Relaxed structures from a DFT study of an As vacancy near the interface of Al2O3 on cation-terminated In0.5Ga0.5As(001)

They can include metastable forms and reference structures, such as a clean host or a free molecule. Learned potentials proposed many of the starting structures, and made any amorphous part.

A periodic cell (Al58As47Ga28H2In28O98, charge -1), relaxed in r2SCAN:
261
Lattice="11.849 0 0 0 11.7451 0 0.4268 0.5867 31.418" pbc="T T T"
Ga 9.086 3.168 0.048
In 6.553 5.727 0.061
In 0.487 0.106 0.19
O 7.921 10.636 0.168
Ga 2.714 3.324 0.253
In 11.417 6.686 0.311
In 6.14 0.034 0.537
Ga 8.975 9.311 0.942
Ga 3.049 9.197 0.976
As 4.378 4.823 1.488
As 7.623 1.911 1.595
As 10.295 4.708 1.622
As 1.777 1.664 1.862
As 1.551 7.538 1.86
As 7.518 7.547 1.875
As 10.415 10.876 2.082
As 4.656 10.5 2.245
In 5.889 3.325 3.04
In 0.117 3.252 3.091
Ga 8.914 6.049 3.202
Ga 3.129 6.138 3.191
Ga 3.121 0.304 3.405
Ga 8.806 0.567 3.389
In 0.074 9.18 3.361
In 6.438 9.037 3.895
As 1.762 4.628 4.616
As 10.318 7.528 4.643
As 4.58 1.755 4.713
As 10.376 1.935 4.704
As 7.549 4.618 4.677
As 4.376 7.612 4.732
As 1.742 10.549 4.814
In 6.742 0.232 5.374
Ga 8.726 8.836 6.013
In 11.858 0.277 6.11
Ga 3.082 3.142 6.139
In 0.158 6.119 6.107
In 5.932 6.058 6.149
Ga 8.981 3.263 6.204
Ga 3.14 9.114 6.259
As 10.168 10.451 7.421
As 4.677 10.7 7.367
As 7.616 1.65 7.508
As 1.681 1.69 7.588
As 4.367 4.612 7.646
As 10.386 4.702 7.628
As 1.698 7.614 7.62
As 7.524 7.495 7.674
Ga 3.156 0.203 8.93
Ga 8.962 0.21 8.995
In 6.008 3.102 9.01
In 5.95 9.127 9.009
In 11.834 9.063 8.973
In 11.95 3.165 9.074
Ga 3.032 6.124 9.079
Ga 8.994 6.106 9.094
As 1.671 10.525 10.41
As 4.404 1.687 10.518
As 10.34 1.663 10.511
As 7.609 4.608 10.503
As 1.665 4.676 10.548
As 4.428 7.576 10.52
As 7.613 10.505 10.52
As 10.337 7.584 10.555
Ga 2.979 9.023 11.894
In 6.054 0.269 11.98
Ga 3.045 3.196 11.952
Ga 8.99 3.172 11.966
In 6.05 6.113 12.002
Ga 8.953 9.033 11.994
In 11.969 11.964 11.984
In 11.937 6.129 12.057
As 4.377 10.483 13.311
As 1.658 1.791 13.442
As 4.419 4.639 13.45
As 7.628 1.778 13.468
As 10.349 4.614 13.51
As 1.667 7.636 13.522
As 7.646 7.56 13.536
As 10.331 10.474 13.452
Ga 3.075 11.998 14.719
Ga 3.057 6.107 14.899
In 5.975 9.115 14.85
Ga 9 12.011 14.857
In 5.973 3.179 14.978
Ga 9.012 6.047 15.032
In 11.807 8.984 15.036
In 11.934 3.196 15.064
As 1.609 10.694 16.195
As 4.493 1.464 16.317
As 7.455 10.745 16.273
As 4.494 7.552 16.364
As 10.367 1.567 16.473
As 7.639 4.531 16.514
As 1.768 4.698 16.463
As 10.377 7.427 16.658
Ga 2.9 9.05 17.4
Ga 8.754 9.105 17.478
Ga 3.073 2.91 17.62
In 6.415 6.44 17.784
In 0.431 0.491 17.999
Ga 8.878 2.808 17.981
O 1.532 7.999 18.156
In 6.087 0.39 18.263
In 0.497 6.183 18.286
O 7.383 8.158 18.387
O 1.626 2.129 18.587
O 7.854 1.49 18.919
O 4.338 3.339 18.941
H 9.653 3.683 19.004
O 2.83 10.02 19.086
O 8.762 10.165 19.104
O 3.379 6.031 19.514
O 4.347 0.708 19.603
Al 1.372 8.985 19.59
O 5.742 10.254 19.671
O 0.738 4.631 19.763
Al 4.588 4.846 19.785
O 6.079 5.839 19.789
Al 7.237 9.299 19.751
O 11.526 9.351 19.843
O 11.675 11.778 19.936
Al 1.171 2.964 20.074
Al 10.206 10.648 20.115
Al 4.056 10.793 20.144
O 11.811 6.973 20.473
Al 4.398 2.254 20.576
Al 8.034 1.486 20.741
O 11.493 2.511 20.842
O 6.299 2.22 20.892
Al 3.119 6.823 21
O 2.286 8.331 20.959
O 9.598 0.497 21.105
O 2.62 2.941 21.095
Al 0.481 5.525 21.247
O 7.219 8.218 21.194
Al 11.032 8.353 21.342
O 4.774 4.037 21.377
Al 6.219 6.723 21.358
O 9.61 9.545 21.401
O 8.597 3.104 21.502
Al 11.458 0.84 21.614
O 3.212 10.633 21.803
Al 6.734 3.7 21.907
O 7.372 11.941 21.923
Al 10.323 3.294 21.964
O 2.145 5.67 21.994
O 4.573 6.944 21.988
O 4.333 1.21 22.178
O 10.986 4.923 22.24
O 1.272 0.937 22.396
Al 3.094 4.09 22.447
O 6.956 5.451 22.358
O 9.923 7.403 22.48
Al 8.519 8.563 22.496
O 0.361 9.059 22.535
Al 2.179 9.262 22.48
Al 6.012 1.096 22.62
Al 9.012 11.504 22.804
Al 2.899 12.123 22.83
O 10.896 11.446 23.008
O 11.033 2.354 23.291
O 6.553 2.705 23.355
Al 10.308 6.042 23.501
O 1.629 3.758 23.622
O 2.902 8.116 23.649
O 4.182 4.768 23.706
O 8.581 9.974 23.665
Al 1.054 2.072 23.804
Al 3.821 6.573 23.815
O 7.628 7.699 23.837
Al 11.829 10.239 23.825
O 8.878 1.165 23.958
Al 7.303 5.997 24.047
O 1.813 10.344 24.08
O 8.977 5.185 24.25
O 6.207 0.471 24.387
O 2.826 1.301 24.37
O 11.774 6.374 24.462
Al 7.371 1.787 24.595
Al 1.201 5.114 24.749
O 5.292 6.831 24.744
Al 10.329 1.705 24.94
Al 2.42 8.992 25.119
Al 8.195 8.96 25.101
O 12.112 1.448 25.25
Al 5.051 4.686 25.266
O 6.814 4.809 25.257
O 2.643 5.958 25.26
O 11.045 9.584 25.254
O 6.374 9.565 25.393
O 9.493 7.59 25.568
Al 8.553 4.165 25.74
Al 11.42 7.788 25.73
O 10.263 3.382 25.833
Al 3.726 1.482 25.9
Al 5.413 8.182 25.9
Al 6.114 11.248 25.881
O 7.864 2.536 26.047
O 4.641 3.057 25.985
O 1.259 8.343 26.247
O 3.743 8.764 26.243
O 9.769 0.527 26.313
O 1.055 4.313 26.333
O 4.603 11.822 26.548
O 8.604 9.731 26.694
Al 10.302 10.533 26.718
Al 0.776 1.057 26.855
O 4.53 5.394 26.923
Al 2.631 5.124 27.047
O 2.424 1.503 27.138
Al 11.448 3.675 27.137
O 11.15 6.589 27.083
Al 9.384 6.69 27.083
O 6.568 7.506 27.102
O 12.129 11.189 27.104
O 6.982 12.071 27.239
O 8.704 5.095 27.266
Al 8.474 1.334 27.415
Al 2.621 8.117 27.642
Al 4.861 3.684 27.766
O 11.582 2.065 27.901
O 1.925 6.474 28.006
Al 7.625 8.889 28.044
O 3.111 3.824 28.233
Al 5.591 6.378 28.163
O 10.827 9.481 28.229
O 6.032 9.76 28.424
Al 5.445 12.099 28.395
O 4.929 2.097 28.476
O 8.649 2.729 28.54
O 6.231 4.671 28.517
Al 12.114 6.233 28.49
O 8.864 7.518 28.483
O 4.169 7.589 28.467
Al 0.4 10.396 28.644
Al 7.972 4.295 28.743
O 11.775 4.512 28.723
Al 3.102 1.95 28.787
O 1.989 9.532 28.767
O 9.294 12.128 28.881
O 3.727 11.902 29.17
Al 10.712 1.334 29.302
Al 9.979 8.526 29.49
Al 5.211 8.616 29.459
O 8.433 9.571 29.512
O 11.436 7.235 29.705
O 6.224 7.184 29.76
Al 8.119 11.229 29.838
O 11.834 11.715 29.804
O 1.729 2.115 29.933
Al 3.045 10.5 29.861
O 6.533 12.035 29.883
Al 0.672 3.536 30.052
O 8.35 4.855 30.423
O 10.92 2.67 30.568
O 4.231 9.418 30.649
H 4.157 3.24 30.691
O 1.531 4.64 31.094
O 10.439 8.875 31.211
O 2.251 10.837 31.391

A periodic cell (Al58As47Ga28H2In28O98, net moment 1 μB), relaxed in r2SCAN:
261
Lattice="11.849 0 0 0 11.7451 0 0.4268 0.5867 31.418" pbc="T T T"
In 0.517 0.155 0.044
Ga 9.149 3.201 0.037
In 6.666 5.719 0.033
O 7.899 10.633 0.141
Ga 2.695 3.403 0.28
In 11.424 6.649 0.3
In 6.122 0.035 0.47
Ga 2.977 9.197 0.905
Ga 8.894 9.258 0.912
As 4.368 4.877 1.518
As 7.596 1.936 1.557
As 10.233 4.767 1.673
As 1.69 1.712 1.823
As 1.535 7.533 1.861
As 10.536 10.778 1.871
As 7.378 7.666 1.979
As 4.501 10.62 2.115
Ga 9.269 0.758 2.9
In 0.091 3.313 3.098
In 5.852 3.347 3.065
Ga 8.807 6.138 3.227
Ga 3.121 6.158 3.216
Ga 3.04 0.399 3.365
In 0.114 9.196 3.365
In 6.258 9.385 3.781
As 4.524 1.771 4.733
As 10.342 1.903 4.722
As 7.507 4.641 4.686
As 1.722 4.658 4.662
As 10.303 7.589 4.665
As 4.38 7.709 4.714
As 1.754 10.574 4.812
In 6.185 11.67 5.821
In 11.907 0.295 6.118
In 0.089 6.099 6.143
In 5.912 6.134 6.117
Ga 3.059 3.18 6.16
Ga 8.862 3.214 6.186
Ga 3.048 9.053 6.274
Ga 9.136 8.767 6.428
As 7.536 1.582 7.507
As 1.659 1.738 7.626
As 4.377 4.656 7.64
As 10.295 4.653 7.617
As 4.456 10.587 7.597
As 10.298 10.552 7.6
As 7.51 7.527 7.704
As 1.637 7.58 7.662
In 5.989 3.111 9.014
Ga 3.047 0.261 9.062
Ga 8.914 0.256 9.083
In 11.902 3.192 9.102
Ga 3.018 6.114 9.102
Ga 8.958 6.079 9.127
In 5.948 9.106 9.134
In 11.889 9.055 9.113
As 7.572 4.605 10.534
As 1.652 10.547 10.534
As 4.389 1.722 10.554
As 10.315 1.692 10.558
As 1.638 4.684 10.567
As 4.395 7.554 10.573
As 10.309 7.564 10.583
As 7.599 10.522 10.581
In 6.028 0.295 12.028
Ga 3.016 3.214 11.987
Ga 8.97 3.195 12.009
Ga 2.983 9.025 11.966
Ga 8.94 9.023 12.037
In 11.916 0.237 12.062
In 6.027 6.105 12.053
In 11.922 6.131 12.097
As 4.376 10.492 13.351
As 1.639 1.806 13.471
As 7.614 1.795 13.498
As 4.395 4.638 13.484
As 10.337 4.621 13.542
As 10.301 10.468 13.496
As 1.651 7.639 13.554
As 7.63 7.559 13.563
Ga 3.06 12.01 14.741
Ga 8.982 0.279 14.89
Ga 3.044 6.114 14.931
In 5.976 9.125 14.885
In 5.956 3.187 15.012
In 11.924 3.208 15.103
Ga 9.004 6.053 15.062
In 11.798 8.989 15.074
As 1.601 10.701 16.208
As 4.489 1.458 16.329
As 7.452 10.753 16.298
As 4.492 7.556 16.377
As 10.365 1.569 16.492
As 7.633 4.537 16.528
As 1.762 4.706 16.485
As 10.371 7.427 16.68
Ga 2.903 9.058 17.404
Ga 8.761 9.114 17.495
Ga 3.077 2.912 17.624
In 6.418 6.451 17.793
In 0.432 0.489 18.024
Ga 8.88 2.818 17.995
O 1.53 8.008 18.149
In 6.092 0.394 18.281
In 0.5 6.194 18.307
O 7.382 8.17 18.39
O 1.63 2.129 18.582
O 7.863 1.492 18.919
O 4.349 3.34 18.934
H 9.653 3.707 19.004
O 2.831 10.027 19.083
O 8.767 10.173 19.115
O 3.392 6.035 19.506
O 4.347 0.71 19.593
Al 1.372 8.992 19.588
O 5.747 10.262 19.669
O 0.758 4.634 19.762
Al 4.599 4.846 19.78
O 6.09 5.839 19.787
Al 7.241 9.308 19.759
O 11.522 9.346 19.831
O 11.687 11.772 19.956
Al 1.179 2.964 20.07
Al 10.215 10.653 20.124
Al 4.059 10.796 20.141
O 11.821 6.97 20.468
Al 4.404 2.254 20.572
Al 8.044 1.481 20.742
O 11.494 2.512 20.812
O 6.306 2.212 20.888
O 2.293 8.329 20.948
Al 3.133 6.825 20.993
O 9.607 0.5 21.11
O 2.631 2.94 21.086
Al 0.5 5.524 21.247
O 7.228 8.221 21.192
Al 11.038 8.353 21.336
O 4.786 4.033 21.367
Al 6.232 6.723 21.355
O 9.62 9.553 21.409
O 8.601 3.106 21.491
Al 11.458 0.858 21.634
O 3.224 10.625 21.796
Al 10.33 3.297 21.939
Al 6.744 3.697 21.9
O 7.377 11.93 21.913
O 2.163 5.672 21.99
O 4.587 6.944 21.982
O 4.341 1.203 22.164
O 11.002 4.918 22.23
O 6.966 5.447 22.347
O 1.286 0.931 22.383
Al 3.108 4.088 22.436
O 9.932 7.401 22.467
Al 8.528 8.562 22.494
O 0.369 9.061 22.524
Al 2.188 9.257 22.471
Al 6.02 1.094 22.607
Al 9.013 11.498 22.804
Al 2.91 12.112 22.817
O 10.896 11.447 23.027
O 11.049 2.32 23.24
O 6.557 2.703 23.35
Al 10.326 6.04 23.487
O 1.642 3.755 23.607
O 2.914 8.109 23.637
O 4.197 4.762 23.693
O 8.584 9.97 23.669
Al 1.084 2.066 23.789
Al 3.838 6.569 23.803
O 7.636 7.691 23.827
Al 11.84 10.234 23.821
O 8.87 1.175 23.945
Al 7.323 5.989 24.031
O 1.826 10.342 24.068
O 8.995 5.174 24.218
O 6.205 0.466 24.371
O 2.84 1.299 24.352
O 11.795 6.368 24.444
Al 7.363 1.786 24.599
Al 1.224 5.111 24.735
O 5.307 6.811 24.742
Al 10.352 1.677 24.892
Al 8.206 8.943 25.097
Al 2.438 8.992 25.103
O 12.131 1.441 25.225
Al 5.077 4.682 25.246
O 6.842 4.794 25.239
O 11.056 9.562 25.244
O 2.671 5.947 25.256
O 6.384 9.546 25.388
O 9.507 7.566 25.547
Al 8.583 4.145 25.693
Al 11.442 7.777 25.709
O 10.283 3.359 25.769
Al 6.109 11.228 25.849
Al 3.736 1.477 25.879
Al 5.426 8.162 25.901
O 4.668 3.044 25.961
O 7.869 2.527 26.063
O 1.28 8.327 26.222
O 3.761 8.765 26.225
O 9.787 0.497 26.265
O 1.072 4.311 26.315
O 4.606 11.811 26.533
O 8.621 9.702 26.696
Al 10.316 10.51 26.71
Al 0.779 1.054 26.838
O 4.572 5.374 26.918
Al 2.658 5.117 27.032
O 2.434 1.5 27.116
Al 11.451 3.678 27.092
O 11.174 6.592 27.067
Al 9.409 6.667 27.06
O 6.602 7.481 27.086
O 12.131 11.181 27.073
O 8.778 5.047 27.229
O 6.982 12.052 27.199
Al 8.5 1.268 27.354
Al 2.634 8.108 27.614
Al 4.904 3.669 27.735
O 11.593 2.079 27.865
O 1.948 6.463 27.992
Al 7.642 8.848 28.037
Al 5.643 6.339 28.147
O 3.147 3.817 28.212
O 10.836 9.476 28.242
O 4.192 7.57 28.425
O 6.057 9.727 28.431
Al 5.446 12.094 28.353
O 4.952 2.09 28.46
O 8.882 2.656 28.509
O 6.326 4.609 28.458
Al 12.136 6.232 28.47
O 8.887 7.48 28.468
Al 0.389 10.43 28.635
Al 8.076 4.212 28.685
O 11.78 4.514 28.69
O 1.985 9.536 28.718
Al 3.122 1.961 28.75
O 9.271 12.045 28.815
O 3.739 11.904 29.147
Al 10.575 1.44 29.216
Al 5.219 8.576 29.446
Al 9.991 8.492 29.483
O 8.431 9.513 29.53
O 6.221 7.134 29.749
O 11.466 7.229 29.698
O 11.779 11.792 29.734
Al 3.055 10.483 29.792
Al 8.107 11.178 29.799
O 6.543 12.033 29.835
O 1.761 2.15 29.907
Al 0.684 3.558 30.016
O 8.454 4.77 30.341
O 10.937 2.693 30.568
O 4.215 9.396 30.616
H 4.146 3.311 30.728
O 1.502 4.682 31.076
O 10.381 8.788 31.236
O 2.199 10.818 31.293

A periodic cell (Al58As47Ga28H2In28O98, net moment 1 μB), relaxed in r2SCAN:
261
Lattice="11.849 0 0 0 11.7451 0 0.4268 0.5867 31.418" pbc="T T T"
In 0.489 0.126 0.049
In 11.457 6.591 0.28
O 8.083 10.683 0.287
Ga 2.538 3.424 0.641
Ga 2.993 9.244 0.925
Ga 9.023 9.129 0.988
As 7.303 2.067 1.18
As 4.37 4.878 1.488
Ga 8.602 0.163 1.622
As 10.242 4.75 1.695
As 1.519 1.646 1.943
As 1.524 7.568 1.856
As 10.618 10.727 1.933
As 4.545 10.788 1.922
As 7.346 7.695 2.005
In 5.837 3.338 3.1
Ga 3.043 6.134 3.203
Ga 8.76 6.111 3.217
Ga 3.03 0.323 3.349
In 11.713 3.176 3.308
In 0.134 9.122 3.509
In 6.191 9.518 3.705
As 10.041 1.635 4.561
As 1.662 4.613 4.64
As 4.366 7.73 4.634
As 4.471 1.756 4.719
As 7.522 4.599 4.696
As 10.258 7.543 4.697
As 1.728 10.605 4.874
In 6.133 11.686 5.838
In 11.802 0.411 6.042
Ga 8.966 3.112 6.137
In 5.907 6.148 6.057
Ga 3.029 3.184 6.163
In 11.929 6.061 6.166
Ga 3.04 9.034 6.26
Ga 9.16 8.754 6.483
As 7.535 1.569 7.498
As 1.636 1.721 7.608
As 10.274 4.625 7.623
As 4.381 4.668 7.606
As 4.44 10.559 7.603
As 10.324 10.559 7.599
As 7.493 7.51 7.694
As 1.634 7.564 7.655
Ga 3.026 0.25 9.046
In 5.98 3.101 8.984
Ga 8.899 0.227 9.07
In 11.899 3.18 9.096
Ga 3.019 6.099 9.091
Ga 8.946 6.061 9.121
In 11.889 9.046 9.108
In 5.945 9.088 9.135
As 4.378 1.717 10.533
As 10.303 1.676 10.546
As 7.558 4.588 10.525
As 1.647 10.536 10.534
As 1.637 4.673 10.561
As 4.387 7.54 10.571
As 10.301 7.552 10.572
As 7.593 10.505 10.583
In 6.018 0.291 12.009
Ga 3.012 3.202 11.977
Ga 8.964 3.181 11.996
In 6.022 6.09 12.046
Ga 2.98 9.016 11.963
Ga 8.938 9.009 12.032
In 11.905 0.229 12.053
In 11.918 6.122 12.083
As 4.374 10.487 13.345
As 1.635 1.794 13.464
As 7.608 1.782 13.489
As 4.39 4.625 13.48
As 10.334 4.609 13.532
As 1.647 7.627 13.549
As 10.296 10.457 13.492
As 7.627 7.544 13.559
Ga 3.057 12.002 14.735
Ga 3.042 6.104 14.923
In 5.975 9.117 14.874
Ga 8.979 12.015 14.881
In 5.955 3.176 15.005
In 11.922 3.199 15.092
Ga 9.003 6.04 15.054
In 11.796 8.979 15.066
As 1.601 10.691 16.204
As 4.487 1.45 16.327
As 7.452 10.742 16.294
As 4.492 7.548 16.369
As 10.362 1.562 16.486
As 7.632 4.527 16.524
As 1.762 4.696 16.479
As 10.371 7.416 16.675
Ga 2.906 9.051 17.399
Ga 8.763 9.104 17.489
Ga 3.078 2.906 17.622
In 6.419 6.444 17.785
In 0.434 0.486 18.01
Ga 8.881 2.812 17.99
O 1.537 7.998 18.149
In 6.095 0.387 18.271
In 0.501 6.186 18.296
O 7.385 8.161 18.388
O 1.634 2.121 18.585
O 7.863 1.488 18.921
O 4.35 3.336 18.936
H 9.656 3.694 19.004
O 2.837 10.021 19.081
O 8.771 10.163 19.113
O 3.398 6.033 19.508
O 4.357 0.706 19.599
Al 1.38 8.983 19.586
O 5.751 10.254 19.672
O 0.761 4.628 19.76
Al 4.604 4.844 19.778
O 6.096 5.835 19.785
Al 7.245 9.301 19.754
O 11.532 9.343 19.833
O 11.688 11.768 19.946
Al 1.185 2.96 20.07
Al 10.219 10.645 20.118
Al 4.065 10.79 20.138
O 11.833 6.97 20.47
Al 4.407 2.254 20.57
Al 8.051 1.481 20.741
O 11.504 2.506 20.825
O 6.312 2.215 20.896
O 2.303 8.328 20.949
Al 3.141 6.823 20.995
O 9.613 0.498 21.111
O 2.634 2.938 21.088
Al 0.51 5.522 21.242
O 7.237 8.219 21.193
Al 11.047 8.35 21.335
O 4.79 4.034 21.369
Al 6.239 6.723 21.35
O 9.63 9.549 21.408
O 8.611 3.104 21.495
Al 11.467 0.844 21.618
O 3.229 10.629 21.796
Al 10.338 3.293 21.946
Al 6.755 3.702 21.9
O 7.389 11.942 21.926
O 2.171 5.668 21.993
O 4.595 6.94 21.986
O 4.345 1.214 22.17
O 11.012 4.916 22.226
O 6.974 5.451 22.347
O 1.288 0.932 22.386
Al 3.118 4.085 22.436
O 9.942 7.401 22.472
Al 8.538 8.563 22.494
O 0.378 9.059 22.526
Al 2.197 9.256 22.469
Al 6.028 1.111 22.603
Al 9.023 11.505 22.809
Al 2.915 12.118 22.814
O 10.906 11.451 23.022
O 11.047 2.338 23.266
O 6.573 2.715 23.355
Al 10.338 6.034 23.479
O 1.653 3.754 23.615
O 2.921 8.106 23.636
O 4.208 4.754 23.7
O 8.594 9.975 23.669
Al 1.075 2.069 23.788
Al 3.852 6.566 23.804
O 7.646 7.697 23.831
Al 11.848 10.236 23.817
O 8.882 1.162 23.98
Al 7.326 5.996 24.031
O 1.832 10.34 24.068
O 9.002 5.183 24.218
O 6.201 0.486 24.369
O 2.844 1.292 24.357
O 11.802 6.361 24.45
Al 7.372 1.796 24.608
Al 1.241 5.111 24.742
O 5.32 6.816 24.743
Al 10.357 1.696 24.919
Al 2.44 8.989 25.099
Al 8.21 8.952 25.098
O 12.136 1.45 25.236
O 6.849 4.797 25.238
O 11.063 9.572 25.244
Al 5.088 4.667 25.25
O 2.688 5.946 25.263
O 6.389 9.555 25.373
O 9.513 7.594 25.553
Al 8.594 4.162 25.693
Al 11.444 7.777 25.7
O 10.296 3.378 25.792
Al 6.122 11.234 25.826
Al 3.747 1.462 25.872
Al 5.431 8.173 25.892
O 4.686 3.025 25.978
O 7.881 2.541 26.071
O 1.282 8.321 26.218
O 3.764 8.768 26.221
O 9.804 0.518 26.325
O 1.101 4.305 26.327
O 4.613 11.791 26.531
O 8.617 9.733 26.697
Al 10.324 10.517 26.703
Al 0.792 1.051 26.842
O 4.592 5.358 26.925
Al 2.686 5.105 27.043
O 2.452 1.487 27.122
Al 11.477 3.683 27.105
O 11.168 6.598 27.068
Al 9.402 6.713 27.069
O 6.6 7.521 27.095
O 12.151 11.174 27.059
O 8.765 5.097 27.21
O 6.991 12.056 27.18
Al 8.493 1.281 27.386
Al 2.639 8.104 27.604
Al 4.938 3.645 27.75
O 11.627 2.087 27.88
O 1.967 6.456 27.984
Al 5.653 6.354 28.144
Al 7.632 8.93 28.057
O 3.188 3.801 28.244
O 10.814 9.516 28.256
Al 5.464 11.995 28.323
O 4.198 7.573 28.419
O 6.006 9.791 28.414
O 4.987 2.055 28.494
O 8.918 2.705 28.489
O 6.34 4.612 28.48
Al 12.153 6.236 28.454
O 8.873 7.55 28.467
Al 0.393 10.439 28.627
Al 3.141 1.934 28.747
Al 8.108 4.256 28.662
O 11.826 4.517 28.704
O 1.981 9.532 28.705
O 9.213 12.113 28.924
Al 10.574 1.47 29.217
O 3.756 11.884 29.168
Al 5.209 8.596 29.438
Al 9.98 8.52 29.488
O 8.392 9.584 29.591
O 6.241 7.176 29.73
O 11.506 7.248 29.674
O 11.784 11.811 29.709
Al 3.042 10.461 29.796
O 1.826 2.15 29.948
O 6.499 12.017 29.863
Al 0.727 3.544 30.025
Al 8.089 11.252 29.974
O 8.565 4.897 30.253
O 10.961 2.708 30.57
O 4.194 9.377 30.617
O 1.543 4.671 31.097
O 10.37 8.685 31.228
H 4.372 2.659 31.253
O 2.183 10.812 31.282
In 5.665 1.37 31.403
Ga 9.596 3.869 31.414
In 7.182 6.359 31.403
